Relaxed structures: R-3m Sb2Te3(0001) on P63mc CdSe(10-10)

2 cells of Sb2Te3(0001) on 1 of CdSe(10-10), with [1-210] along [1-210]; the film is strained by +1.1% and −5.0% in the plane and +2.2% along its normal. The learned potential PET-MAD placed the film on the substrate, for up to three pairs of terminations. DFT then relaxed up to 6 Å on each side of the interface, with the rest of the substrate held and the rest of the film rigid, and the same atoms of each slab alone.

The interface (12 Cd, 12 Sb, 12 Se and 18 Te atoms), relaxed in r2SCAN+rVV10:
54
Lattice="4.3285 0 0 0 7.0487 0 0 0 64.8" pbc="T T F"
Se 2.163 4.154 6.64
Cd 2.167 6.536 7.477
Cd 0 3.524 7.988
Se 0.001 0.805 8.108
Se 4.328 4.354 10.542
Cd 0.001 7.003 10.627
Se 2.164 0.87 11.82
Cd 2.164 3.523 11.82
Se 2.164 4.394 14.319
Cd 2.164 7.047 14.319
Se 0 0.87 15.568
Cd 0 3.523 15.568
Se 0 4.394 18.067
Cd 0 7.047 18.067
Se 2.164 0.87 19.317
Cd 2.164 3.523 19.317
Se 2.164 4.394 21.816
Cd 2.164 7.047 21.816
Se 0 0.873 23.036
Cd 0 3.523 23.056
Cd 0.006 0.05 25.548
Se 0.004 4.394 25.566
Cd 2.168 3.275 26.547
Se 2.17 0.718 26.869
Te 2.177 4.658 29.385
Te 0.011 1.198 29.555
Sb 2.177 2.31 31.234
Sb 0.015 5.81 31.184
Te 2.175 6.89 33.16
Te 0.012 3.399 33.31
Sb 0.015 0.939 35.26
Sb 2.18 4.464 35.26
Te 2.175 2.083 36.994
Te 0.011 5.607 36.994
Te 0.011 3.388 40.105
Te 2.175 6.912 40.105
Sb 0.014 1.002 41.837
Sb 2.178 4.526 41.837
Te 2.177 2.146 43.851
Te 0.013 5.67 43.851
Sb 0.015 3.289 45.868
Sb 2.18 6.813 45.868
Te 0.011 0.908 47.602
Te 2.175 4.432 47.602
Te 2.175 2.213 50.713
Te 0.011 5.738 50.713
Sb 0.014 3.351 52.444
Sb 2.178 6.875 52.444
Te 0.013 0.918 54.45
Te 2.178 4.443 54.45
Sb 2.182 2.025 56.464
Sb 0.018 5.549 56.464
Te 0.013 3.148 58.19
Te 2.177 6.672 58.19

The strained slab of R-3m Sb2Te3(0001) alone (12 Sb and 18 Te atoms), relaxed in r2SCAN+rVV10:
30
Lattice="4.3285 0 0 0 7.0487 0 0 0 43.2" pbc="T T F"
Te 0.013 1.161 7.263
Te 2.177 4.685 7.263
Sb 2.18 2.288 8.989
Sb 0.015 5.812 8.989
Te 0.012 3.391 10.998
Te 2.176 6.915 10.998
Sb 0.015 0.952 13.007
Sb 2.179 4.476 13.007
Te 2.175 2.095 14.741
Te 0.01 5.619 14.741
Te 0.011 3.4 17.852
Te 2.175 6.925 17.852
Sb 0.014 1.014 19.583
Sb 2.178 4.538 19.583
Te 2.176 2.158 21.598
Te 0.012 5.682 21.598
Sb 0.015 3.301 23.614
Sb 2.179 6.826 23.614
Te 0.01 0.92 25.349
Te 2.175 4.445 25.349
Te 2.175 2.225 28.46
Te 0.011 5.75 28.46
Sb 0.014 3.363 30.191
Sb 2.178 6.888 30.191
Te 0.013 0.931 32.197
Te 2.177 4.455 32.197
Sb 2.182 2.037 34.21
Sb 0.018 5.561 34.21
Te 0.013 3.16 35.937
Te 2.177 6.684 35.937
